Relaxed structures: Y2OTe2

Films of Y2OTe2 with (11-20) faces were cut to different thicknesses. Each has the bulk's composition, and bare surfaces. Indices refer to the conventional cell of the ordered crystal (P-6m2). The in-plane lattice was held at the bulk's, and all atoms relaxed.

The (11-20) surface of Y2OTe2 (P-6m2), 4.0 Å film, relaxed in PBE (VASP):
10
Lattice="10.0518 0 0 0 6.9345 0 0 0 15.0035" pbc="T T F"
Te 1.9 5.764 6.207
Te 8.152 5.764 6.207
Y 5.026 5.652 6.547
Y 0 1.061 6.819
O 5.026 3.718 7.138
O 5.026 0.251 7.865
Y 0 4.528 8.185
Y 5.026 2.185 8.457
Te 1.9 2.297 8.797
Te 8.152 2.297 8.797

The (11-20) surface of Y2OTe2 (P-6m2), 6.0 Å film, relaxed in PBE (VASP):
15
Lattice="10.0518 0 0 0 6.9345 0 0 0 17.0069" pbc="T T F"
Te 1.948 5.858 6.152
Te 8.104 5.858 6.152
Y 0 1.11 6.425
Y 5.026 5.575 6.717
O 5.026 3.59 6.968
Y 5.026 2.21 8.503
Te 1.834 2.337 8.503
Te 8.218 2.337 8.503
Y 0 4.802 8.503
O 5.026 6.741 8.503
O 5.026 3.59 10.039
Y 5.026 5.575 10.29
Y 0 1.11 10.582
Te 1.948 5.858 10.855
Te 8.104 5.858 10.855

The (11-20) surface of Y2OTe2 (P-6m2), 8.0 Å film, relaxed in PBE (VASP):
20
Lattice="10.0518 0 0 0 6.9345 0 0 0 19.0104" pbc="T T F"
Te 1.966 5.661 5.975
Te 8.085 5.661 5.975
Y 0 0.906 6.378
Y 5.026 5.708 6.705
O 5.026 0.173 8.178
O 5.026 4.28 8.157
Y 0 4.588 8.291
Te 1.854 2.157 8.417
Te 8.198 2.157 8.417
Y 5.026 2.228 9.041
Y 5.026 5.696 9.969
Te 1.854 5.624 10.594
Te 8.198 5.624 10.594
Y 0 1.12 10.72
O 5.026 3.64 10.833
O 5.026 0.813 10.853
Y 5.026 2.24 12.306
Y 0 4.373 12.632
Te 1.966 2.193 13.036
Te 8.085 2.193 13.036
